Relaxed structures from a DFT study of CC(O)CC(C)O adsorbed on Mo(321)

They can include metastable forms and reference structures, such as a clean host or a free molecule. Learned potentials proposed many of the starting structures, and made any amorphous part.

A slab (C5Mo66O2), relaxed in rev-vdW-DF2 with the first 30 atoms held:
73
Lattice="9.9571 0 0 -1.9914 11.1768 0 0 0 22.5" pbc="T T F"
Mo 0 0 6
Mo 7.966 1.863 6
Mo 5.974 3.726 6
Mo 3.983 5.588 6
Mo 1.991 7.451 6
Mo 0 9.314 6
Mo 2.987 0.532 6.841
Mo 0.996 2.395 6.841
Mo 8.961 4.258 6.841
Mo 6.97 6.121 6.841
Mo 4.978 7.983 6.841
Mo 2.987 9.846 6.841
Mo 5.974 1.065 7.683
Mo 3.983 2.927 7.683
Mo 1.991 4.79 7.683
Mo 0 6.653 7.683
Mo 7.966 8.516 7.683
Mo 5.974 10.379 7.683
Mo 8.961 1.597 8.525
Mo 6.97 3.46 8.525
Mo 4.978 5.322 8.525
Mo 2.987 7.185 8.525
Mo 0.996 9.048 8.525
Mo -0.996 10.911 8.525
Mo 3.983 0.266 9.366
Mo 1.991 2.129 9.366
Mo 0 3.992 9.366
Mo 7.966 5.854 9.366
Mo 5.974 7.717 9.366
Mo 3.983 9.58 9.366
Mo 6.99 0.804 10.215
Mo 5.001 2.656 10.216
Mo 3.005 4.522 10.21
Mo 1.004 6.387 10.23
Mo -0.989 8.233 10.161
Mo 6.97 10.12 10.206
Mo 0.033 1.296 11.076
Mo 8.003 3.158 11.084
Mo 6.011 5.024 11.069
Mo 4.003 6.912 11.074
Mo 2.024 8.775 11.076
Mo 0.045 10.633 11.062
Mo 3.042 1.866 11.899
Mo 1.038 3.688 11.912
Mo -0.973 5.573 11.927
Mo 6.949 7.432 11.875
Mo 5.012 9.347 11.862
Mo 3.058 11.175 11.912
Mo 8.018 9.753 12.644
Mo 0.034 7.977 12.743
Mo 6.015 2.373 12.782
Mo 4.02 4.248 12.767
Mo 2.032 6.04 12.803
Mo 8.028 0.506 12.916
Mo 0.914 1.088 13.547
Mo 8.932 3.012 13.504
Mo 6.959 4.822 13.519
Mo 4.959 6.682 13.464
Mo 2.947 8.512 13.559
Mo 0.922 10.486 13.551
Mo 3.942 1.602 14.23
Mo 1.956 3.429 14.245
Mo 0.044 5.378 14.298
Mo 7.793 7.14 14.318
Mo 5.832 9.126 14.297
Mo 3.883 10.861 14.273
C 1.364 7.424 14.39
C 7.609 10.827 14.478
C -0.346 9.225 14.78
C 8.2 9.64 15.049
C 0.169 7.889 15.067
O -0.579 6.886 15.703
O 7.361 8.732 15.712

A slab (C5Mo66O2), relaxed in rev-vdW-DF2 with the first 30 atoms held:
73
Lattice="9.9571 0 0 -1.9914 11.1768 0 0 0 22.5" pbc="T T F"
Mo 0 0 6
Mo 7.966 1.863 6
Mo 5.974 3.726 6
Mo 3.983 5.588 6
Mo 1.991 7.451 6
Mo 0 9.314 6
Mo 2.987 0.532 6.841
Mo 0.996 2.395 6.841
Mo 8.961 4.258 6.841
Mo 6.97 6.121 6.841
Mo 4.978 7.983 6.841
Mo 2.987 9.846 6.841
Mo 5.974 1.065 7.683
Mo 3.983 2.927 7.683
Mo 1.991 4.79 7.683
Mo 0 6.653 7.683
Mo 7.966 8.516 7.683
Mo 5.974 10.379 7.683
Mo 8.961 1.597 8.525
Mo 6.97 3.46 8.525
Mo 4.978 5.322 8.525
Mo 2.987 7.185 8.525
Mo 0.996 9.048 8.525
Mo -0.996 10.911 8.525
Mo 3.983 0.266 9.366
Mo 1.991 2.129 9.366
Mo 0 3.992 9.366
Mo 7.966 5.854 9.366
Mo 5.974 7.717 9.366
Mo 3.983 9.58 9.366
Mo 6.978 0.81 10.227
Mo 4.984 2.656 10.198
Mo 2.993 4.511 10.2
Mo 1.015 6.385 10.226
Mo -0.978 8.241 10.206
Mo 6.992 10.103 10.183
Mo 0.041 1.325 11.064
Mo 7.996 3.178 11.102
Mo 6.003 5.029 11.099
Mo 4.01 6.887 11.061
Mo 2.029 8.763 11.061
Mo 0.046 10.62 11.065
Mo 3.009 1.853 11.894
Mo 1.033 3.735 11.873
Mo -0.96 5.547 11.917
Mo 7.022 7.439 11.902
Mo 5.021 9.292 11.87
Mo 3.016 11.166 11.92
Mo 8.068 0.416 12.724
Mo 8.022 9.814 12.748
Mo 6.017 2.381 12.836
Mo 3.957 4.242 12.752
Mo 1.973 6.122 12.777
Mo 0.013 7.962 12.765
Mo 1.039 1.103 13.471
Mo 2.932 8.571 13.491
Mo 1 10.408 13.508
Mo 8.932 2.884 13.557
Mo 6.872 4.866 13.625
Mo 4.906 6.809 13.558
Mo -0.042 5.267 14.224
Mo 7.964 7.192 14.224
Mo 5.96 9.041 14.242
Mo 1.886 3.426 14.318
Mo 4.05 10.898 14.255
Mo 3.876 1.556 14.351
C 7.447 1.589 14.381
C 4.566 5.204 14.627
C 5.931 3.394 14.94
C 6.339 2.058 15.161
C 4.588 3.922 15.178
O 3.526 3.251 15.732
O 5.487 1.126 15.755
